Relaxed structures: Cr5MnSi2

One point defect at a time was put into Cr5MnSi2: Si vacancy; Cr vacancy (site 1 of 2); Mn vacancy. The perfect cell has 32 atoms. Its lattice was held, and the atoms relaxed.

Cr5MnSi2 (P-4m2), relaxed in r2SCAN:
{"group": "P-4m2", "cell": {"a": 4.462, "c": 4.471}, "sites": [["Cr", "1a", 0, 0, 0], ["Cr", "4k", 0.2493, 0.5, 0.2475], ["Mn", "1d", 0, 0, 0.5], ["Si", "2g", 0, 0.5, 0.7453]]}

Cr5MnSi2 (P-4m2), relaxed in PBEsol:
{"group": "P-4m2", "cell": {"a": 4.448, "c": 4.459}, "sites": [["Cr", "1a", 0, 0, 0], ["Cr", "4k", 0.2492, 0.5, 0.2476], ["Mn", "1d", 0, 0, 0.5], ["Si", "2g", 0, 0.5, 0.7455]]}

Cr5MnSi2 (P-4m2), relaxed in r2SCAN+rVV10:
{"group": "P-4m2", "cell": {"a": 4.454, "c": 4.463}, "sites": [["Cr", "1a", 0, 0, 0], ["Cr", "4k", 0.2493, 0.5, 0.2475], ["Mn", "1d", 0, 0, 0.5], ["Si", "2g", 0, 0.5, 0.7452]]}

A neutral Si vacancy in Cr5MnSi2 (P-4m2), 32-atom cell, relaxed in r2SCAN:
{"group": "Imm2", "cell": {"a": 8.925, "b": 8.925, "c": 8.943}, "sites": [["Cr", "4c", 0.2436, 0, 0.7458], ["Cr", "4c", 0.2498, 0, 0.2496], ["Cr", "4d", 0, 0.1213, 0.3801], ["Cr", "4d", 0, 0.1219, 0.869], ["Cr", "4d", 0, 0.3754, 0.374], ["Cr", "4d", 0, 0.3757, 0.8733], ["Cr", "8e", 0.1225, 0.2442, 0.6267], ["Cr", "8e", 0.1261, 0.2503, 0.1265], ["Mn", "4c", 0.2471, 0, 0.501], ["Mn", "4c", 0.2497, 0, 0.9999], ["Si", "2a", 0, 0, 0.123], ["Si", "2b", 0, 0.5, 0.1234], ["Si", "2b", 0, 0.5, 0.6226], ["Si", "8e", 0.25, 0.2496, 0.8775]]}

A neutral Si vacancy in Cr5MnSi2 (P-4m2), 32-atom cell, relaxed in PBEsol:
{"group": "Imm2", "cell": {"a": 8.896, "b": 8.896, "c": 8.918}, "sites": [["Cr", "4c", 0.2435, 0, 0.7457], ["Cr", "4c", 0.2497, 0, 0.2497], ["Cr", "4d", 0, 0.1212, 0.3802], ["Cr", "4d", 0, 0.1217, 0.8691], ["Cr", "4d", 0, 0.3752, 0.3742], ["Cr", "4d", 0, 0.3756, 0.8733], ["Cr", "8e", 0.1223, 0.2441, 0.6265], ["Cr", "8e", 0.1261, 0.2504, 0.1264], ["Mn", "4c", 0.2469, 0, 0.5014], ["Mn", "4c", 0.2496, 0, 0.9998], ["Si", "2a", 0, 0, 0.1233], ["Si", "2b", 0, 0.5, 0.1235], ["Si", "2b", 0, 0.5, 0.6227], ["Si", "8e", 0.25, 0.2496, 0.8773]]}

A neutral Si vacancy in Cr5MnSi2 (P-4m2), 32-atom cell, relaxed in r2SCAN+rVV10:
{"group": "Imm2", "cell": {"a": 8.907, "b": 8.907, "c": 8.927}, "sites": [["Cr", "4c", 0.2434, 0, 0.7458], ["Cr", "4c", 0.2498, 0, 0.2496], ["Cr", "4d", 0, 0.1214, 0.3804], ["Cr", "4d", 0, 0.1219, 0.8689], ["Cr", "4d", 0, 0.3753, 0.374], ["Cr", "4d", 0, 0.3757, 0.8734], ["Cr", "8e", 0.1225, 0.244, 0.6266], ["Cr", "8e", 0.126, 0.2503, 0.1264], ["Mn", "4c", 0.2469, 0, 0.501], ["Mn", "4c", 0.2497, 0, 0.9999], ["Si", "2a", 0, 0, 0.1231], ["Si", "2b", 0, 0.5, 0.1234], ["Si", "2b", 0, 0.5, 0.6226], ["Si", "8e", 0.25, 0.2496, 0.8775]]}

A neutral Cr vacancy (site 1 of 2) in Cr5MnSi2 (P-4m2), 32-atom cell, spin-polarized, relaxed in r2SCAN (doubtful):
{"group": "I-4m2", "cell": {"a": 8.925, "c": 8.943}, "sites": [["Cr", "2b", 0, 0, 0.5], ["Cr", "4f", 0, 0.5, 0.0003], ["Cr", "16j", 0.1239, 0.25, 0.3745], ["Cr", "16j", 0.1245, 0.2522, 0.8746], ["Mn", "2c", 0, 0.5, 0.25], ["Mn", "2d", 0, 0.5, 0.75], ["Mn", "4e", 0, 0, 0.2341], ["Si", "8i", 0, 0.247, 0.1215], ["Si", "8i", 0, 0.2484, 0.6255]]}

A neutral Cr vacancy (site 1 of 2) in Cr5MnSi2 (P-4m2), 32-atom cell, spin-polarized, relaxed in PBEsol:
{"group": "I-4m2", "cell": {"a": 8.896, "c": 8.918}, "sites": [["Cr", "2b", 0, 0, 0.5], ["Cr", "4f", 0, 0.5, 0.0012], ["Cr", "16j", 0.1241, 0.2515, 0.8737], ["Cr", "16j", 0.1245, 0.2516, 0.3748], ["Mn", "2c", 0, 0.5, 0.25], ["Mn", "2d", 0, 0.5, 0.75], ["Mn", "4e", 0, 0, 0.2437], ["Si", "8i", 0, 0.2409, 0.1213], ["Si", "8i", 0, 0.2482, 0.6251]]}

A neutral Cr vacancy (site 1 of 2) in Cr5MnSi2 (P-4m2), 32-atom cell, spin-polarized, relaxed in r2SCAN+rVV10 (doubtful):
{"group": "I-4m2", "cell": {"a": 8.907, "c": 8.927}, "sites": [["Cr", "2b", 0, 0, 0.5], ["Cr", "4f", 0, 0.5, 0.0003], ["Cr", "16j", 0.1239, 0.2501, 0.3745], ["Cr", "16j", 0.1245, 0.2522, 0.8746], ["Mn", "2c", 0, 0.5, 0.25], ["Mn", "2d", 0, 0.5, 0.75], ["Mn", "4e", 0, 0, 0.2343], ["Si", "8i", 0, 0.2467, 0.1214], ["Si", "8i", 0, 0.2485, 0.6255]]}

A neutral Mn vacancy in Cr5MnSi2 (P-4m2), 32-atom cell, relaxed in r2SCAN:
{"group": "I-4m2", "cell": {"a": 8.925, "c": 8.943}, "sites": [["Cr", "2c", 0, 0.5, 0.25], ["Cr", "2d", 0, 0.5, 0.75], ["Cr", "4e", 0, 0, 0.2406], ["Cr", "16j", 0.1239, 0.2503, 0.1285], ["Cr", "16j", 0.1244, 0.2506, 0.6273], ["Mn", "2b", 0, 0, 0.5], ["Mn", "4f", 0, 0.5, 0.0001], ["Si", "8i", 0, 0.2461, 0.8813], ["Si", "8i", 0, 0.2481, 0.3789]]}

A neutral Mn vacancy in Cr5MnSi2 (P-4m2), 32-atom cell, relaxed in PBEsol:
{"group": "I-4m2", "cell": {"a": 8.896, "c": 8.918}, "sites": [["Cr", "2c", 0, 0.5, 0.25], ["Cr", "2d", 0, 0.5, 0.75], ["Cr", "4e", 0, 0, 0.24], ["Cr", "16j", 0.1238, 0.2505, 0.1285], ["Cr", "16j", 0.1243, 0.2506, 0.6273], ["Mn", "2b", 0, 0, 0.5], ["Mn", "4f", 0, 0.5, 0.0001], ["Si", "8i", 0, 0.2454, 0.8814], ["Si", "8i", 0, 0.2477, 0.3788]]}

A neutral Mn vacancy in Cr5MnSi2 (P-4m2), 32-atom cell, relaxed in r2SCAN+rVV10:
{"group": "I-4m2", "cell": {"a": 8.907, "c": 8.927}, "sites": [["Cr", "2c", 0, 0.5, 0.25], ["Cr", "2d", 0, 0.5, 0.75], ["Cr", "4e", 0, 0, 0.2404], ["Cr", "16j", 0.1239, 0.2504, 0.1285], ["Cr", "16j", 0.1243, 0.2506, 0.6273], ["Mn", "2b", 0, 0, 0.5], ["Mn", "4f", 0, 0.5, 0.0001], ["Si", "8i", 0, 0.246, 0.8813], ["Si", "8i", 0, 0.248, 0.3789]]}
